Relaxed crystal structures

K2Nb3S6 (P63/mcm), relaxed in r2SCAN:
{"group": "P6_3/mcm", "cell": {"a": 5.924, "c": 15.654}, "sites": [["K", "4d", "1/3", "2/3", 0], ["Nb", "6g", 0.336, 0, 0.25], ["S", "12k", 0.6703, 0, 0.1524]]}

K2Nb3Se6 (P63/mcm), relaxed in r2SCAN:
{"group": "P6_3/mcm", "cell": {"a": 6.161, "c": 16.428}, "sites": [["K", "4d", "1/3", "2/3", 0], ["Nb", "6g", 0.337, 0, 0.25], ["Se", "12k", 0.6712, 0, 0.1509]]}

K2Nb3Se6 (P63/mcm), relaxed in PBEsol:
{"group": "P6_3/mcm", "cell": {"a": 6.068, "c": 16.361}, "sites": [["K", "4d", "1/3", "2/3", 0], ["Nb", "6g", 0.3354, 0, 0.25], ["Se", "12k", 0.6702, 0, 0.1503]]}

Cs2Nb3Se6 (P63/mcm), relaxed in r2SCAN:
{"group": "P6_3/mcm", "cell": {"a": 6.217, "c": 17.744}, "sites": [["Cs", "4d", "1/3", "2/3", 0], ["Nb", "6g", 0.338, 0, 0.25], ["Se", "12k", 0.6718, 0, 0.159]]}

CsNb3O6 (P63/mcm), relaxed in r2SCAN:
{"group": "P6_3/mcm", "cell": {"a": 5.133, "c": 15.107}, "sites": [["Cs", "2b", 0, 0, 0], ["Nb", "6g", 0.647, 0, 0.25], ["O", "12k", 0.3203, 0, 0.1706]]}

K2Nb3O6 (P63/mcm), relaxed in r2SCAN:
{"group": "P6_3/mcm", "cell": {"a": 5.149, "c": 13.1}, "sites": [["K", "4d", "1/3", "2/3", 0], ["Nb", "6g", 0.3291, 0, 0.25], ["O", "12k", 0.6648, 0, 0.1556]]}

KNb2O4 (Pmma), no spin, relaxed in r2SCAN:
{"group": "Pmma", "cell": {"a": 13.294, "b": 2.995, "c": 5.069}, "sites": [["K", "2a", 0, 0, 0], ["Nb", "2e", 0.25, 0, 0.3273], ["Nb", "2f", 0.25, 0.5, 0.8225], ["O", "4i", 0.1586, 0, 0.6642], ["O", "4j", 0.1578, 0.5, 0.1597]]}

BaNb3O6 (P63/mcm), relaxed in r2SCAN:
{"group": "P6_3/mcm", "cell": {"a": 5.111, "c": 13.301}, "sites": [["Ba", "2b", 0, 0, 0], ["Nb", "6g", 0.6587, 0, 0.25], ["O", "12k", 0.3295, 0, 0.1567]]}

Na2Nb6C3O6 (P63/mcm), relaxed in r2SCAN:
{"group": "P6_3/mcm", "cell": {"a": 5.398, "c": 16.391}, "sites": [["Na", "4c", "1/3", "2/3", 0.25], ["Nb", "12k", 0.3311, 0, 0.0734], ["C", "2b", 0, 0, 0], ["C", "4d", "1/3", "2/3", 0], ["O", "12k", 0.6593, 0, 0.1479]]}

SrNb3O6 (P63/mcm), relaxed in r2SCAN:
{"group": "P6_3/mcm", "cell": {"a": 5.103, "c": 12.543}, "sites": [["Sr", "2b", 0, 0, 0], ["Nb", "6g", 0.6562, 0, 0.25], ["O", "12k", 0.3263, 0, 0.1508]]}

BaNbW2N6 (P63/mcm), relaxed in r2SCAN:
{"group": "P6_3/mcm", "cell": {"a": 5.127, "c": 13.694}, "sites": [["Ba", "2b", 0, 0, 0], ["Nb", "2a", 0, 0, 0.25], ["W", "4c", "1/3", "2/3", 0.25], ["N", "12k", 0.3421, 0, 0.1632]]}

BaNb3O6 (R32), relaxed in r2SCAN:
{"group": "R32", "cell": {"a": 5.108, "c": 19.928}, "sites": [["Ba", "3a", 0, 0, 0], ["Nb", "9e", 0.6703, 0, 0.5], ["O", "18f", 0.3347, -0.001, 0.5623]]}

BaNb3O6 (Immm), relaxed in r2SCAN:
{"group": "Immm", "cell": {"a": 7.267, "b": 10.758, "c": 6.754}, "sites": [["Ba", "4j", 0.5, 0, 0.258], ["Nb", "4i", 0, 0, 0.1898], ["Nb", "8n", 0.2287, 0.2164, 0], ["O", "16o", 0.1907, 0.1373, 0.2695], ["O", "4g", 0, 0.3151, 0], ["O", "4h", 0, 0.3203, 0.5]]}
